Relaxed structures: TiAl3

The amount of Cd in TiAl3 was varied, by putting it in place of one Ti atom in cells of 36 and 16 atoms. In each cell the atoms and the lattice relaxed.

TiAl3 (Pm-3m), relaxed in r2SCAN-L (VASP):
{"group": "Pm-3m", "cell": {"a": 3.939}, "sites": [["Al", "3c", 0, 0.5, 0.5], ["Ti", "1a", 0, 0, 0]]}

Cd substituting for Ti in TiAl3 (Pm-3m), 11.1% Cd, relaxed in r2SCAN (our DFT code):
{"group": "R-3", "cell": {"a": 9.743, "c": 20.67}, "sites": [["Al", "9e", 0, 0.5, 0], ["Al", "18f", 0.0007, 0.8316, 0.8875], ["Al", "18f", 0.0009, 0.834, 0.5557], ["Al", "18f", 0.0017, 0.1681, 0.7784], ["Al", "18f", 0.004, 0.5024, 0.3336], ["Cd", "3a", 0, 0, 0], ["Ti", "6c", 0, 0, 0.333], ["Ti", "18f", 0.0004, 0.6699, 0.4437]]}

Cd substituting for Ti in TiAl3 (Pm-3m), 11.1% Cd, relaxed in PBEsol (our DFT code):
{"group": "R-3", "cell": {"a": 9.726, "c": 20.639}, "sites": [["Al", "9e", 0, 0.5, 0], ["Al", "18f", 0.0007, 0.8317, 0.8875], ["Al", "18f", 0.0008, 0.834, 0.5556], ["Al", "18f", 0.0016, 0.1681, 0.7784], ["Al", "18f", 0.0039, 0.5023, 0.3336], ["Cd", "3a", 0, 0, 0], ["Ti", "6c", 0, 0, 0.333], ["Ti", "18f", 0.0005, 0.6701, 0.4436]]}

Cd substituting for Ti in TiAl3 (Pm-3m), 11.1% Cd, relaxed in r2SCAN-L (VASP):
{"group": "R-3", "cell": {"a": 9.708, "c": 20.598}, "sites": [["Al", "9e", 0, 0.5, 0], ["Al", "18f", 0.0005, 0.8337, 0.5559], ["Al", "18f", 0.0012, 0.8314, 0.8872], ["Al", "18f", 0.0017, 0.168, 0.7782], ["Al", "18f", 0.0042, 0.5029, 0.3335], ["Cd", "3a", 0, 0, 0], ["Ti", "6c", 0, 0, 0.3331], ["Ti", "18f", 0, 0.6699, 0.4437]]}

Cd substituting for Ti in TiAl3 (Pm-3m), 11.1% Cd, relaxed in HSE06 (our DFT code):
{"group": "R-3", "cell": {"a": 9.752, "c": 20.675}, "sites": [["Al", "9e", 0, 0.5, 0], ["Al", "18f", 0.0008, 0.8339, 0.5557], ["Al", "18f", 0.0008, 0.8313, 0.8872], ["Al", "18f", 0.0018, 0.1682, 0.7785], ["Al", "18f", 0.0048, 0.5028, 0.3336], ["Cd", "3a", 0, 0, 0], ["Ti", "6c", 0, 0, 0.3329], ["Ti", "18f", 0.0007, 0.3305, 0.5565]]}

Cd substituting for Ti in TiAl3 (Pm-3m), 11.1% Cd, relaxed in LDA (CP2K):
{"group": "R-3", "cell": {"a": 9.607, "c": 20.388}, "sites": [["Al", "9e", 0, 0.5, 0], ["Al", "18f", 0.0008, 0.8316, 0.8874], ["Al", "18f", 0.0009, 0.834, 0.5557], ["Al", "18f", 0.0017, 0.1682, 0.7784], ["Al", "18f", 0.0042, 0.5026, 0.3336], ["Cd", "3a", 0, 0, 0], ["Ti", "6c", 0, 0, 0.3331], ["Ti", "18f", 0.0007, 0.6706, 0.4437]]}

Cd substituting for Ti in TiAl3 (Pm-3m), 25% Cd, relaxed in r2SCAN (our DFT code):
{"group": "Im-3m", "cell": {"a": 8.023}, "sites": [["Al", "24h", 0, 0.2534, 0.2534], ["Cd", "2a", 0, 0, 0], ["Ti", "6b", 0, 0, 0.5]]}

Cd substituting for Ti in TiAl3 (Pm-3m), 25% Cd, relaxed in PBEsol (our DFT code):
{"group": "Im-3m", "cell": {"a": 8.012}, "sites": [["Al", "24h", 0, 0.2533, 0.2533], ["Cd", "2a", 0, 0, 0], ["Ti", "6b", 0, 0, 0.5]]}

Cd substituting for Ti in TiAl3 (Pm-3m), 25% Cd, relaxed in LDA (Quantum ESPRESSO):
{"group": "Im-3m", "cell": {"a": 7.936}, "sites": [["Al", "24h", 0, 0.2534, 0.2534], ["Cd", "2a", 0, 0, 0], ["Ti", "6b", 0, 0, 0.5]]}

Cd substituting for Ti in TiAl3 (Pm-3m), 25% Cd, relaxed in r2SCAN-L (VASP):
{"group": "Im-3m", "cell": {"a": 7.997}, "sites": [["Al", "24h", 0, 0.2538, 0.2538], ["Cd", "2a", 0, 0, 0], ["Ti", "6b", 0, 0, 0.5]]}

Cd substituting for Ti in TiAl3 (Pm-3m), 25% Cd, relaxed in rSCAN (GPAW):
{"group": "Im-3m", "cell": {"a": 8.025}, "sites": [["Al", "24h", 0, 0.2535, 0.2535], ["Cd", "2a", 0, 0, 0], ["Ti", "6b", 0, 0, 0.5]]}

Cd substituting for Ti in TiAl3 (Pm-3m), 25% Cd, relaxed in HSE06 (our DFT code):
{"group": "Im-3m", "cell": {"a": 8.039}, "sites": [["Al", "24h", 0, 0.254, 0.254], ["Cd", "2a", 0, 0, 0], ["Ti", "6b", 0, 0, 0.5]]}
